Relaxed structures: P63/mmc Sm(0001) on P63/mmc MoS2(0001)

3 cells of Sm(0001) on 4 of MoS2(0001), with [01-10] along [11-20]; the film is strained by +0.9% and +0.9% in the plane and −0.6% along its normal. The learned potential PET-MAD placed the film on the substrate, for up to three pairs of terminations. DFT then relaxed up to 6 Å on each side of the interface, with the rest of the substrate held and the rest of the film rigid, and the same atoms of each slab alone.

The interface (Mo16S32Sm12), relaxed in r2SCAN+rVV10:
60
Lattice="6.3495 0 0 -3.1748 5.4989 0 0 0 46.08" pbc="T T F"
S 1.586 0.918 6.85
S 4.761 0.918 6.85
S -0.001 3.667 6.85
S 3.174 3.667 6.85
Mo -0.002 1.833 8.405
Mo 3.173 1.833 8.405
Mo -1.59 4.583 8.405
Mo 1.585 4.583 8.405
S 1.585 0.918 9.961
S 4.76 0.918 9.961
S -0.002 3.668 9.961
S 3.173 3.668 9.961
S 0 1.833 13.011
S 3.175 1.833 13.011
S -1.587 4.582 13.011
S 1.587 4.582 13.011
Mo 1.587 0.916 14.566
Mo 4.762 0.916 14.566
Mo 0 3.666 14.566
Mo 3.175 3.666 14.566
S 0 1.833 16.122
S 3.175 1.833 16.122
S -1.587 4.582 16.122
S 1.587 4.582 16.122
S 1.587 0.916 19.212
S 4.762 0.916 19.212
S 0 3.666 19.212
S 3.175 3.666 19.212
Mo 0 1.833 20.767
Mo 3.175 1.833 20.767
Mo -1.587 4.582 20.767
Mo 1.587 4.582 20.767
S 1.587 0.916 22.323
S 4.762 0.916 22.323
S 0 3.666 22.323
S 3.175 3.666 22.323
S 3.181 1.834 25.385
S 0.011 1.857 25.43
S -1.565 4.566 25.437
S 1.57 4.58 25.43
Mo 1.613 0.926 26.948
Mo 4.757 0.935 26.949
Mo 3.166 3.646 26.95
Mo 0.015 3.664 27.019
S 3.179 1.833 28.514
S 0.014 1.788 28.621
S -1.621 4.6 28.606
S 1.628 4.614 28.622
Sm 0.011 3.669 30.779
Sm 0.01 0.003 30.94
Sm 3.195 1.848 31.279
Sm 0.938 1.843 33.865
Sm -2.04 3.761 33.89
Sm 1.115 5.382 33.87
Sm 3.17 1.818 36.82
Sm -0.005 3.651 36.82
Sm 3.17 5.483 36.82
Sm 5.286 1.812 39.584
Sm 2.111 3.645 39.584
Sm -1.063 5.478 39.584

The strained slab of P63/mmc Sm(0001) alone (Sm12), relaxed in r2SCAN+rVV10:
12
Lattice="6.3495 0 0 -3.1748 5.4989 0 0 0 21.6" pbc="T T F"
Sm 0.029 0.005 6.479
Sm 3.203 1.838 6.478
Sm 0.028 3.671 6.478
Sm 4.273 0.022 9.265
Sm 1.098 1.856 9.265
Sm -2.076 3.688 9.265
Sm 0.039 0.008 12.235
Sm 3.213 1.841 12.235
Sm 0.039 3.674 12.235
Sm 2.155 0.003 14.999
Sm -1.02 1.836 14.999
Sm 2.155 3.669 14.999
